Relaxed surfaces of Ac5SiSe4 (I4/m)

Miller indices refer to the conventional cell with roughly a = 10.1 Å, c = 6.3 Å. A slab's termination, or an adsorbate's site, needn't be the most stable one. Unless it was free, the lattice is the bulk crystal's, which may come from another functional.

A (001) slab with Ac8Se8 beyond the crystal's formula (38 Ac, 32 Se and 6 Si atoms), relaxed in r2SCAN+rVV10:
76
Lattice="10.0423 0 0 0 20.0847 0 0 0 25.2968" pbc="T T F"
Se 7.023 1.035 7.802
Se 1.003 3.064 7.829
Se 0.989 13.037 7.838
Se 9.043 17.114 7.782
Se 3.012 19.104 7.824
Se 9.256 6.881 7.897
Se 2.886 9.051 7.875
Se 7.047 11.183 7.898
Si 5.002 15.07 7.86
Ac 2.172 6.045 8.033
Ac 4.069 12.101 7.983
Ac 7.953 14.151 8.021
Ac 2.074 16.054 8.036
Ac 5.988 18.027 8.036
Ac 0.005 0.028 8.093
Ac 4.033 2.023 8.1
Ac 8.056 4.022 8.058
Ac 9.951 10.011 8.076
Se 2.009 6.033 11.04
Se 4.029 12.042 11.025
Si 0.002 0.019 11.085
Ac 7.097 1.008 11.071
Se 4.034 1.982 11.1
Ac 1.014 2.965 11.077
Se 8.063 4.043 11.064
Ac 5.033 5.026 11.142
Ac 9.037 7.102 11.082
Se 6.013 8.025 11.062
Ac 2.976 9.061 11.062
Si 10.04 10.04 11.066
Ac 7.077 10.994 11.07
Ac 0.98 12.991 11.086
Se 8.044 14.083 11.064
Ac 5.016 15.064 11.073
Se 1.985 16.06 11.077
Ac 9.06 17.162 11.055
Se 6.016 18.093 11.071
Ac 2.939 19.106 11.076
Se 7.001 0.978 14.233
Ac 4.008 2.057 14.22
Se 0.987 3.04 14.196
Ac 7.966 4.013 14.226
Si 5.019 5.002 14.212
Ac 2.082 6 14.221
Se 9.048 7.013 14.226
Ac 6.004 7.944 14.242
Se 3.036 9.046 14.22
Ac 0.005 10.042 14.223
Se 7.019 11.023 14.233
Ac 4.041 12.114 14.211
Ac 7.987 14.112 14.226
Si 5.024 15.066 14.231
Ac 2.045 16.045 14.235
Se 9.05 17.08 14.235
Ac 6.027 18.004 14.215
Ac 10.03 20.08 14.155
Se 0.992 13.064 14.271
Se 3.013 19.073 14.257
Ac 7.007 0.999 17.239
Ac 0.988 2.998 17.197
Ac 5.016 4.994 17.204
Ac 5.112 15.095 17.221
Ac 9.075 7.079 17.26
Ac 2.947 9.052 17.26
Ac 7.111 10.955 17.276
Ac 0.953 13.004 17.313
Ac 2.85 19.061 17.264
Si 0.019 10.036 17.437
Se 8.017 13.923 17.399
Se 2.136 16.055 17.422
Se 5.807 18.224 17.4
Se 4.019 1.958 17.468
Se 8.041 3.986 17.495
Se 2.009 6.002 17.473
Se 6.02 7.992 17.515
Se 4.032 12.069 17.458

A (001) slab with Ac6Se8 beyond the crystal's formula (36 Ac, 32 Se and 6 Si atoms), relaxed in r2SCAN+rVV10:
74
Lattice="10.0423 0 0 0 20.0847 0 0 0 25.2968" pbc="T T F"
Se 7.041 0.909 7.85
Se 1.02 13.084 7.841
Se 9.074 17.148 7.805
Se 1.269 3.001 7.857
Se 9.362 7.055 7.926
Se 2.92 9.063 7.866
Se 7.065 11.212 7.892
Si 5.014 15.066 7.882
Se 3.042 19.148 7.866
Ac 2.081 6.041 7.954
Ac 9.981 10.042 8.045
Ac 4.087 12.1 7.978
Ac 7.983 14.167 8.035
Ac 0.029 0.095 8.074
Ac 4.181 1.978 8.077
Ac 2.097 16.074 8.059
Ac 6.013 18.001 8.062
Ac 7.14 1.021 11.046
Ac 0.995 2.98 11.039
Se 2.011 6.038 10.989
Ac 9.024 7.08 10.972
Ac 2.98 9.066 11.036
Se 4.038 12.046 11.024
Si 0.045 0.03 11.085
Se 4.063 1.997 11.099
Se 8.051 4.03 11.068
Ac 5.077 5.047 11.138
Se 6.014 8.041 11.051
Si 0.004 10.047 11.058
Ac 7.087 11.013 11.057
Ac 0.992 13.002 11.089
Se 8.057 14.088 11.079
Ac 5.033 15.071 11.083
Se 2.01 16.062 11.1
Ac 9.087 17.155 11.063
Se 6.056 18.102 11.121
Ac 2.977 19.105 11.107
Se 7.013 0.991 14.229
Se 0.958 3.024 14.198
Si 4.976 4.991 14.211
Ac 2.044 6.001 14.19
Se 9.008 7.003 14.175
Ac 5.976 7.95 14.233
Se 3.011 9.044 14.196
Ac 10.03 10.035 14.214
Se 7.006 11.018 14.218
Ac 4.029 12.104 14.207
Ac 7.976 14.092 14.24
Si 5.017 15.059 14.239
Se 9.05 17.065 14.246
Ac 9.986 20.059 14.159
Ac 4.026 2.042 14.258
Ac 7.923 4 14.25
Se 0.983 13.059 14.273
Ac 2.042 16.039 14.261
Ac 6.039 18.026 14.325
Se 3.01 19.068 14.308
Ac 0.84 3.043 17.22
Ac 4.992 4.927 17.223
Ac 9.05 7.105 17.234
Ac 2.924 9.032 17.238
Ac 7.081 10.939 17.262
Ac 0.934 13.005 17.318
Ac 5.082 15.064 17.252
Ac 2.94 19.065 17.343
Se 3.752 2.02 17.44
Se 8.022 4.113 17.447
Se 1.979 5.958 17.43
Si 0.007 10.04 17.414
Se 7.999 13.893 17.404
Se 2.101 16.043 17.431
Se 5.702 18.051 17.371
Se 5.989 7.957 17.492
Se 4.001 12.022 17.456

A (001) slab with Ac5Se2Si beyond the crystal's formula (40 Ac, 30 Se and 8 Si atoms), relaxed in r2SCAN+rVV10:
78
Lattice="10.0423 0 0 0 20.0847 0 0 0 25.2968" pbc="T T F"
Se 7.022 0.992 7.829
Se 0.991 3.023 7.843
Se 9.019 7.035 7.833
Se 7.029 11.043 7.834
Se 1.001 13.058 7.82
Se 9.039 17.077 7.826
Se 3.01 19.09 7.83
Si 5.001 5.031 7.857
Si 5.013 15.054 7.882
Ac 4.045 2.098 8.026
Ac 7.941 4.057 8.03
Ac 2.081 5.998 8.02
Ac 5.986 7.955 8.026
Ac 4.051 12.155 8.025
Ac 7.963 14.083 8.041
Ac 2.079 16.036 8.05
Ac 5.988 17.984 8.031
Ac 10.037 0.002 8.092
Ac 10.028 10.045 8.084
Ac 2.941 9.051 11.039
Ac 7.093 0.999 11.093
Se 4.028 1.992 11.05
Ac 0.989 2.948 11.095
Se 8.052 4.032 11.055
Ac 5.019 5.027 11.083
Se 1.984 5.998 11.058
Ac 9.047 7.097 11.081
Se 6.018 8.053 11.063
Si 10.035 10.042 11.061
Ac 7.092 11.036 11.079
Se 4.034 12.046 11.068
Ac 0.991 12.989 11.081
Se 8.049 14.076 11.066
Ac 5.017 15.064 11.101
Se 1.986 16.055 11.09
Ac 9.049 17.135 11.093
Se 6.01 18.099 11.059
Ac 2.943 19.092 11.097
Si 10.037 20.081 11.074
Se 7.011 0.989 14.242
Ac 4.032 2.073 14.202
Se 0.993 3.03 14.247
Ac 7.97 4.023 14.203
Si 5.026 5.025 14.222
Ac 2.078 6.014 14.199
Se 9.053 7.007 14.238
Ac 6.014 7.971 14.204
Se 3.035 9.05 14.207
Ac 0.004 10.042 14.196
Se 7.014 11.03 14.231
Ac 4.031 12.117 14.216
Se 0.987 13.06 14.229
Ac 7.972 14.07 14.218
Si 5.028 15.064 14.236
Se 9.045 17.053 14.234
Ac 6.016 18.009 14.216
Se 3.038 19.107 14.239
Ac 0.002 20.079 14.213
Ac 2.08 16.055 14.257
Ac 5.026 5.019 17.205
Ac 2.942 9.07 17.247
Ac 5.035 15.061 17.212
Ac 7.122 0.964 17.267
Ac 0.976 2.923 17.271
Ac 9.075 7.122 17.266
Ac 7.1 11.023 17.256
Ac 0.97 12.951 17.272
Ac 9.078 17.151 17.271
Ac 2.94 19.108 17.277
Si 0.008 10.052 17.414
Si 0.02 20.075 17.44
Se 4.03 1.999 17.454
Se 8.042 4.029 17.467
Se 2.011 6.016 17.466
Se 6.024 8.028 17.471
Se 4.02 12.048 17.477
Se 8.034 14.063 17.463
Se 6.045 18.071 17.464

A (001) slab with Ac4Se8 beyond the crystal's formula (34 Ac, 32 Se and 6 Si atoms), relaxed in r2SCAN+rVV10:
72
Lattice="10.0423 0 0 0 20.0847 0 0 0 25.2968" pbc="T T F"
Se 7.224 0.685 7.83
Se 1.006 12.991 7.832
Se 9.107 17.075 7.76
Ac 0.158 0.137 7.947
Se 1.22 3.067 7.927
Se 2.857 8.976 7.877
Se 7.042 11.151 7.917
Si 5.025 14.982 7.863
Ac 5.992 17.992 7.891
Se 3.021 18.891 7.872
Ac 1.793 6.011 7.981
Se 9.144 7.05 8.006
Ac 4.074 12.002 7.99
Ac 7.979 14.101 8.005
Ac 2.09 15.961 7.995
Ac 9.945 10.006 8.096
Ac 7.093 1.056 10.841
Si 0.033 0.007 10.989
Ac 1.015 2.963 10.989
Se 2.024 5.998 11.02
Se 4.034 12.012 11.029
Se 8.055 14.062 11.044
Ac 5.032 15.048 11.045
Se 2.015 16.064 11.045
Ac 9.087 17.122 11.001
Se 6.061 18.102 10.97
Ac 2.999 19.117 11.033
Se 4.061 2.029 11.118
Ac 9.015 7.083 11.098
Se 6 8.006 11.114
Ac 2.962 9.033 11.058
Si 10.041 10.028 11.105
Ac 7.078 10.991 11.088
Ac 0.995 12.986 11.092
Se 8.036 4.039 11.223
Ac 5.066 5.017 11.296
Ac 9.997 0.004 14.001
Se 7.027 0.982 14.073
Se 0.96 2.992 14.179
Ac 4.027 12.12 14.205
Ac 7.985 14.114 14.209
Si 5.023 15.078 14.191
Ac 2.059 16.073 14.239
Se 9.064 17.1 14.183
Ac 6.048 18.023 14.199
Ac 4.006 2.059 14.307
Si 4.988 5.015 14.308
Ac 2.022 5.989 14.263
Se 9.002 7.003 14.326
Ac 5.976 7.983 14.295
Se 3.006 9.042 14.252
Ac 10.031 10.058 14.251
Se 7.009 11.044 14.253
Se 0.987 13.093 14.268
Se 2.997 19.107 14.277
Ac 7.97 3.965 14.456
Ac 5.119 15.099 17.201
Ac 2.931 9.145 17.302
Ac 7.085 11.004 17.292
Ac 0.947 13.104 17.307
Se 5.92 18.056 17.29
Ac 3.228 19.095 17.316
Se 3.801 1.954 17.369
Ac 4.863 4.884 17.35
Se 2.001 6.214 17.425
Ac 9.072 7.114 17.406
Si 10.039 10.124 17.434
Se 8.021 13.955 17.38
Se 2.164 16.13 17.42
Se 7.84 4.336 17.466
Se 5.956 8.031 17.537
Se 4.015 12.115 17.465

A (001) slab (15 Ac, 12 Se and 3 Si atoms), relaxed in RPBE:
30
Lattice="10.1631 0 0 0 10.1631 0 0 0 22.2004" pbc="T T F"
Se 4.066 2.036 7.783
Se 8.127 4.066 7.783
Se 2.036 6.097 7.783
Se 6.097 8.127 7.783
Si 0 0 7.868
Ac 7.203 0.979 8.046
Ac 0.979 2.96 8.046
Ac 9.184 7.203 8.046
Ac 2.96 9.184 8.046
Ac 5.082 5.082 8.096
Ac 0 0 11.1
Se 7.096 0.998 11.1
Ac 4.085 2.116 11.1
Se 0.998 3.067 11.1
Ac 8.048 4.085 11.1
Si 5.082 5.082 11.1
Ac 2.116 6.078 11.1
Se 9.165 7.096 11.1
Ac 6.078 8.048 11.1
Se 3.067 9.165 11.1
Ac 5.082 5.082 14.105
Ac 7.203 0.979 14.154
Ac 0.979 2.96 14.154
Ac 9.184 7.203 14.154
Ac 2.96 9.184 14.154
Si 0 0 14.333
Se 4.066 2.036 14.418
Se 8.127 4.066 14.418
Se 2.036 6.097 14.418
Se 6.097 8.127 14.418

A (001) slab with O added as an adsorbate (15 Ac, 1 O, 12 Se and 3 Si atoms), relaxed in RPBE with the first 20 atoms held:
31
Lattice="10.1631 0 0 0 10.1631 0 0 0 22.2004" pbc="T T F"
Se 4.066 2.036 6.533
Se 8.127 4.066 6.533
Se 2.036 6.097 6.533
Se 6.097 8.127 6.533
Si 0 0 6.618
Ac 7.203 0.979 6.796
Ac 0.979 2.96 6.796
Ac 5.082 5.082 6.846
Ac 9.184 7.203 6.796
Ac 2.96 9.184 6.796
Ac 0 0 9.85
Se 7.096 0.998 9.85
Ac 4.085 2.116 9.85
Se 0.998 3.067 9.85
Ac 8.048 4.085 9.85
Si 5.082 5.082 9.85
Ac 2.116 6.078 9.85
Se 9.165 7.096 9.85
Ac 6.078 8.048 9.85
Se 3.067 9.165 9.85
Ac 7.124 0.954 12.89
Ac 5.083 5.103 12.852
Ac 9.097 7.126 12.891
Ac 0.996 2.802 13.006
Ac 2.847 9.276 12.992
Se 4.148 2.099 13.129
Se 1.979 6.048 13.121
Si 10.008 10.064 13.132
Se 8.127 4.021 13.167
Se 5.987 8.134 13.161
O 1.253 0.617 14.014

A (001) slab with CO added as an adsorbate (15 Ac, 1 C, 1 O, 12 Se and 3 Si atoms), relaxed in RPBE with the first 20 atoms held:
32
Lattice="10.1631 0 0 0 10.1631 0 0 0 22.2004" pbc="T T F"
Se 4.066 2.036 6.533
Se 8.127 4.066 6.533
Se 2.036 6.097 6.533
Se 6.097 8.127 6.533
Si 0 0 6.618
Ac 7.203 0.979 6.796
Ac 0.979 2.96 6.796
Ac 5.082 5.082 6.846
Ac 9.184 7.203 6.796
Ac 2.96 9.184 6.796
Ac 0 0 9.85
Se 7.096 0.998 9.85
Ac 4.085 2.116 9.85
Se 0.998 3.067 9.85
Ac 8.048 4.085 9.85
Si 5.082 5.082 9.85
Ac 2.116 6.078 9.85
Se 9.165 7.096 9.85
Ac 6.078 8.048 9.85
Se 3.067 9.165 9.85
Ac 1.024 3.015 12.888
Ac 5.092 5.087 12.858
Ac 2.991 9.184 12.918
Si 0.078 0.071 13.031
Ac 7.267 0.982 13.097
Se 4.109 2.038 13.15
Se 8.165 4.122 13.135
Ac 9.205 7.298 13.095
Se 6.031 8.117 13.072
Se 2.074 6.123 13.175
C 8.941 9.396 14.523
O 8.243 0.012 15.242

A (001) slab with CO added as an adsorbate (15 Ac, 1 C, 1 O, 12 Se and 3 Si atoms), relaxed in RPBE with the first 20 atoms held:
32
Lattice="10.1631 0 0 0 10.1631 0 0 0 22.2004" pbc="T T F"
Se 4.066 2.036 6.533
Se 8.127 4.066 6.533
Se 2.036 6.097 6.533
Se 6.097 8.127 6.533
Si 0 0 6.618
Ac 7.203 0.979 6.796
Ac 0.979 2.96 6.796
Ac 5.082 5.082 6.846
Ac 9.184 7.203 6.796
Ac 2.96 9.184 6.796
Ac 0 0 9.85
Se 7.096 0.998 9.85
Ac 4.085 2.116 9.85
Se 0.998 3.067 9.85
Ac 8.048 4.085 9.85
Si 5.082 5.082 9.85
Ac 2.116 6.078 9.85
Se 9.165 7.096 9.85
Ac 6.078 8.048 9.85
Se 3.067 9.165 9.85
Ac 7.195 0.961 12.912
Ac 5.074 5.069 12.862
Ac 9.177 7.17 12.906
Ac 2.968 9.172 12.909
Ac 0.961 2.895 13.01
Se 4.096 2.011 13.144
Se 2.029 6.088 13.143
Si 10.156 10.122 13.077
Se 8.094 4.05 13.152
Se 6.091 8.109 13.164
C 0.678 1.708 15.464
O 0.575 1.204 16.508

A (001) slab with H added as an adsorbate (15 Ac, 1 H, 12 Se and 3 Si atoms), relaxed in RPBE with the first 20 atoms held:
31
Lattice="10.1631 0 0 0 10.1631 0 0 0 22.2004" pbc="T T F"
Se 4.066 2.036 6.533
Se 8.127 4.066 6.533
Se 2.036 6.097 6.533
Se 6.097 8.127 6.533
Si 0 0 6.618
Ac 7.203 0.979 6.796
Ac 0.979 2.96 6.796
Ac 5.082 5.082 6.846
Ac 9.184 7.203 6.796
Ac 2.96 9.184 6.796
Ac 0 0 9.85
Se 7.096 0.998 9.85
Ac 4.085 2.116 9.85
Se 0.998 3.067 9.85
Ac 8.048 4.085 9.85
Si 5.082 5.082 9.85
Ac 2.116 6.078 9.85
Se 9.165 7.096 9.85
Ac 6.078 8.048 9.85
Se 3.067 9.165 9.85
Ac 7.208 0.969 12.909
Ac 1.012 3.006 12.898
Ac 5.084 5.084 12.857
Ac 9.171 7.212 12.91
Ac 3.011 9.172 12.894
Si 0.079 0.041 13.082
Se 4.112 2.04 13.17
Se 8.15 4.086 13.16
Se 2.038 6.104 13.172
Se 6.091 8.124 13.175
H 9.002 9.574 13.951

A (001) slab with H added as an adsorbate (15 Ac, 1 H, 12 Se and 3 Si atoms), relaxed in RPBE with the first 20 atoms held:
31
Lattice="10.1631 0 0 0 10.1631 0 0 0 22.2004" pbc="T T F"
Se 4.066 2.036 6.533
Se 8.127 4.066 6.533
Se 2.036 6.097 6.533
Se 6.097 8.127 6.533
Si 0 0 6.618
Ac 7.203 0.979 6.796
Ac 0.979 2.96 6.796
Ac 5.082 5.082 6.846
Ac 9.184 7.203 6.796
Ac 2.96 9.184 6.796
Ac 0 0 9.85
Se 7.096 0.998 9.85
Ac 4.085 2.116 9.85
Se 0.998 3.067 9.85
Ac 8.048 4.085 9.85
Si 5.082 5.082 9.85
Ac 2.116 6.078 9.85
Se 9.165 7.096 9.85
Ac 6.078 8.048 9.85
Se 3.067 9.165 9.85
Si 10.038 0.182 12.944
Ac 7.142 1.011 12.903
Ac 0.962 2.989 12.903
Ac 5.119 5.07 12.852
Ac 9.334 7.306 13.041
Ac 2.774 9.118 13.044
Se 2.125 5.95 13.051
Se 6.09 8.144 13.138
Se 4.023 2.012 13.164
Se 8.138 4.131 13.17
H 0.94 8.28 14.346

A (001) slab with OH added as an adsorbate (15 Ac, 1 H, 1 O, 12 Se and 3 Si atoms), relaxed in RPBE with the first 20 atoms held:
32
Lattice="10.1631 0 0 0 10.1631 0 0 0 22.2004" pbc="T T F"
Se 4.066 2.036 6.533
Se 8.127 4.066 6.533
Se 2.036 6.097 6.533
Se 6.097 8.127 6.533
Si 0 0 6.618
Ac 7.203 0.979 6.796
Ac 0.979 2.96 6.796
Ac 5.082 5.082 6.846
Ac 9.184 7.203 6.796
Ac 2.96 9.184 6.796
Ac 0 0 9.85
Se 7.096 0.998 9.85
Ac 4.085 2.116 9.85
Se 0.998 3.067 9.85
Ac 8.048 4.085 9.85
Si 5.082 5.082 9.85
Ac 2.116 6.078 9.85
Se 9.165 7.096 9.85
Ac 6.078 8.048 9.85
Se 3.067 9.165 9.85
Ac 7.199 0.933 12.91
Ac 5.072 5.068 12.856
Ac 9.174 7.171 12.913
Ac 2.96 9.162 12.905
Si 10.149 10.083 13.043
Se 4.11 2.005 13.115
Se 8.074 4.037 13.122
Se 2.031 6.115 13.103
Se 6.091 8.101 13.168
Ac 0.976 2.948 13.419
O 1.042 3.127 15.624
H 1.027 3.064 16.586

A (001) slab with OH added as an adsorbate (15 Ac, 1 H, 1 O, 12 Se and 3 Si atoms), relaxed in RPBE with the first 20 atoms held:
32
Lattice="10.1631 0 0 0 10.1631 0 0 0 22.2004" pbc="T T F"
Se 4.066 2.036 6.533
Se 8.127 4.066 6.533
Se 2.036 6.097 6.533
Se 6.097 8.127 6.533
Si 0 0 6.618
Ac 7.203 0.979 6.796
Ac 0.979 2.96 6.796
Ac 5.082 5.082 6.846
Ac 9.184 7.203 6.796
Ac 2.96 9.184 6.796
Ac 0 0 9.85
Se 7.096 0.998 9.85
Ac 4.085 2.116 9.85
Se 0.998 3.067 9.85
Ac 8.048 4.085 9.85
Si 5.082 5.082 9.85
Ac 2.116 6.078 9.85
Se 9.165 7.096 9.85
Ac 6.078 8.048 9.85
Se 3.067 9.165 9.85
Ac 5.065 5.031 12.85
Si 0.237 0.167 12.897
Ac 1.03 3.054 12.901
Ac 3.005 9.199 12.906
Se 5.936 8.023 13.008
Ac 7.315 0.802 13.108
Ac 9.1 7.411 13.112
Se 4.149 2.012 13.178
Se 8.146 4.09 13.151
Se 2.006 6.157 13.183
O 8.221 9.189 14.717
H 9.05 9.602 15.039

A (001) slab (15 Ac, 12 Se and 3 Si atoms), relaxed in RPBE with the first 20 atoms held:
30
Lattice="10.1631 0 0 0 10.1631 0 0 0 22.2004" pbc="T T F"
Se 4.066 2.036 6.533
Se 8.127 4.066 6.533
Se 2.036 6.097 6.533
Se 6.097 8.127 6.533
Si 0 0 6.618
Ac 7.203 0.979 6.796
Ac 0.979 2.96 6.796
Ac 5.082 5.082 6.846
Ac 9.184 7.203 6.796
Ac 2.96 9.184 6.796
Ac 0 0 9.85
Se 7.096 0.998 9.85
Ac 4.085 2.116 9.85
Se 0.998 3.067 9.85
Ac 8.048 4.085 9.85
Si 5.082 5.082 9.85
Ac 2.116 6.078 9.85
Se 9.165 7.096 9.85
Ac 6.078 8.048 9.85
Se 3.067 9.165 9.85
Ac 7.204 0.975 12.902
Ac 0.978 2.957 12.905
Ac 5.083 5.081 12.857
Ac 9.186 7.2 12.902
Ac 2.961 9.184 12.903
Si 0 10.16 13.084
Se 4.068 2.037 13.174
Se 8.126 4.063 13.174
Se 2.038 6.095 13.174
Se 6.098 8.123 13.175

A (001) slab with C added as an adsorbate (15 Ac, 1 C, 12 Se and 3 Si atoms), relaxed in RPBE with the first 20 atoms held:
31
Lattice="10.1631 0 0 0 10.1631 0 0 0 22.2004" pbc="T T F"
Se 4.066 2.036 6.533
Se 8.127 4.066 6.533
Se 2.036 6.097 6.533
Se 6.097 8.127 6.533
Si 0 0 6.618
Ac 7.203 0.979 6.796
Ac 0.979 2.96 6.796
Ac 5.082 5.082 6.846
Ac 9.184 7.203 6.796
Ac 2.96 9.184 6.796
Ac 0 0 9.85
Se 7.096 0.998 9.85
Ac 4.085 2.116 9.85
Se 0.998 3.067 9.85
Ac 8.048 4.085 9.85
Si 5.082 5.082 9.85
Ac 2.116 6.078 9.85
Se 9.165 7.096 9.85
Ac 6.078 8.048 9.85
Se 3.067 9.165 9.85
Si 0 0 12.616
Ac 5.082 5.082 12.854
Ac 7.337 0.939 13.06
Ac 0.939 2.826 13.06
Ac 9.224 7.337 13.06
Ac 2.826 9.224 13.06
Se 4.103 2.011 13.159
Se 8.152 4.103 13.159
Se 2.011 6.06 13.159
Se 6.06 8.152 13.159
C 0 0 14.404

A (001) slab with C added as an adsorbate (15 Ac, 1 C, 12 Se and 3 Si atoms), relaxed in RPBE with the first 20 atoms held:
31
Lattice="10.1631 0 0 0 10.1631 0 0 0 22.2004" pbc="T T F"
Se 4.066 2.036 6.533
Se 8.127 4.066 6.533
Se 2.036 6.097 6.533
Se 6.097 8.127 6.533
Si 0 0 6.618
Ac 7.203 0.979 6.796
Ac 0.979 2.96 6.796
Ac 5.082 5.082 6.846
Ac 9.184 7.203 6.796
Ac 2.96 9.184 6.796
Ac 0 0 9.85
Se 7.096 0.998 9.85
Ac 4.085 2.116 9.85
Se 0.998 3.067 9.85
Ac 8.048 4.085 9.85
Si 5.082 5.082 9.85
Ac 2.116 6.078 9.85
Se 9.165 7.096 9.85
Ac 6.078 8.048 9.85
Se 3.067 9.165 9.85
C 9.611 1.106 12.122
Ac 5.08 5.033 12.855
Ac 9.179 7.057 12.925
Ac 3.082 9.109 12.921
Ac 7.334 0.905 12.955
Ac 0.957 2.818 12.96
Se 4.112 1.97 13.109
Se 2.046 6.042 13.144
Se 6.13 8.051 13.147
Se 8.084 4.082 13.267
Si 0.131 9.918 13.251
